Relaxed surfaces of VNb2O3 (P4/mmm)

Miller indices refer to the conventional cell with roughly a = 4.2 Å, c = 8.2 Å. A slab's termination, or an adsorbate's site, needn't be the most stable one. Unless it was free, the lattice is the bulk crystal's, which may come from another functional.

A (001) slab (8 Nb, 12 O and 4 V atoms), relaxed in RPBE with the first 12 atoms held:
24
Lattice="4.1867 0 0 0 4.1867 0 0 0 29.369" pbc="T T F"
O 0 0 11.534
Nb 2.093 0 11.534
Nb 0 2.093 11.534
O 2.093 0 13.654
O 0 2.093 13.654
Nb 2.093 2.093 13.692
O 0 0 15.677
V 2.093 0 15.677
V 0 2.093 15.677
O 2.093 0 17.7
O 0 2.093 17.7
Nb 2.093 2.093 17.662
O 0 0 7.06
V 2.093 0 7.423
V 0 2.093 7.423
O 2.093 0 9.406
O 0 2.093 9.406
Nb 2.093 2.093 9.364
O 0 0 19.767
Nb 2.093 0 19.88
Nb 0 2.093 19.88
Nb 2.093 2.093 21.838
O 2.093 0 21.94
O 0 2.093 21.941

A (001) slab with N added as an adsorbate (1 N, 16 Nb, 24 O and 8 V atoms), relaxed in RPBE with the first 36 atoms held:
49
Lattice="4.1867 4.1867 0 -4.1867 4.1867 0 0 0 29.369" pbc="T T F"
O 0 2.093 6.178
O -2.093 4.187 6.179
O 2.093 4.187 6.179
O 0 6.28 6.178
Nb -2.093 2.093 6.281
Nb 2.093 2.093 6.281
Nb 0 2.093 8.239
Nb -2.093 4.187 8.239
Nb 2.093 4.187 8.239
Nb 0 6.28 8.239
O 0 0 8.352
O 0 4.187 8.352
O 0 2.093 10.419
O -2.093 4.187 10.419
O 2.093 4.187 10.419
O 0 6.28 10.419
Nb -2.093 2.093 10.457
Nb 2.093 2.093 10.457
O 0 0 12.442
V 0 2.093 12.442
V -2.093 4.187 12.442
O 0 4.187 12.442
V 2.093 4.187 12.442
V 0 6.28 12.442
Nb -2.093 2.093 14.427
Nb 2.093 2.093 14.427
O 0 2.093 14.465
O -2.093 4.187 14.465
O 2.093 4.187 14.465
O 0 6.28 14.465
O 0 0 16.586
Nb 0 2.093 16.586
Nb -2.093 4.187 16.586
O 0 4.187 16.586
Nb 2.093 4.187 16.586
Nb 0 6.28 16.586
O 0.011 2.094 18.726
Nb 2.093 2.093 18.68
O -2.093 4.197 18.726
O 2.093 4.176 18.726
O -0.011 6.28 18.726
Nb -2.093 2.093 18.771
V -0.142 2.093 20.739
V -2.093 4.044 20.739
V 2.093 4.33 20.739
V 0.143 6.28 20.739
O 0 0 20.978
O 0 4.187 20.978
N -2.093 2.094 21.244

A (001) slab (16 Nb, 24 O and 8 V atoms), relaxed in RPBE with the first 36 atoms held:
48
Lattice="4.1867 4.1867 0 -4.1867 4.1867 0 0 0 29.369" pbc="T T F"
O 0 2.093 6.178
O -2.093 4.187 6.179
O 2.093 4.187 6.179
O 0 6.28 6.178
Nb -2.093 2.093 6.281
Nb 2.093 2.093 6.281
Nb 0 2.093 8.239
Nb -2.093 4.187 8.239
Nb 2.093 4.187 8.239
Nb 0 6.28 8.239
O 0 0 8.352
O 0 4.187 8.352
O 0 2.093 10.419
O -2.093 4.187 10.419
O 2.093 4.187 10.419
O 0 6.28 10.419
Nb -2.093 2.093 10.457
Nb 2.093 2.093 10.457
O 0 0 12.442
V 0 2.093 12.442
V -2.093 4.187 12.442
O 0 4.187 12.442
V 2.093 4.187 12.442
V 0 6.28 12.442
Nb -2.093 2.093 14.427
Nb 2.093 2.093 14.427
O 0 2.093 14.465
O -2.093 4.187 14.465
O 2.093 4.187 14.465
O 0 6.28 14.465
O 0 0 16.586
Nb 0 2.093 16.586
Nb -2.093 4.187 16.586
O 0 4.187 16.586
Nb 2.093 4.187 16.586
Nb 0 6.28 16.586
O 0 2.094 18.711
O -2.093 4.187 18.711
O 2.093 4.187 18.711
O 0 6.28 18.711
Nb -2.093 2.093 18.755
Nb 2.093 2.093 18.758
V 0 2.093 20.697
V -2.093 4.187 20.696
V 2.093 4.188 20.696
V 0 6.28 20.696
O 0 0 21.06
O 0 4.187 21.06
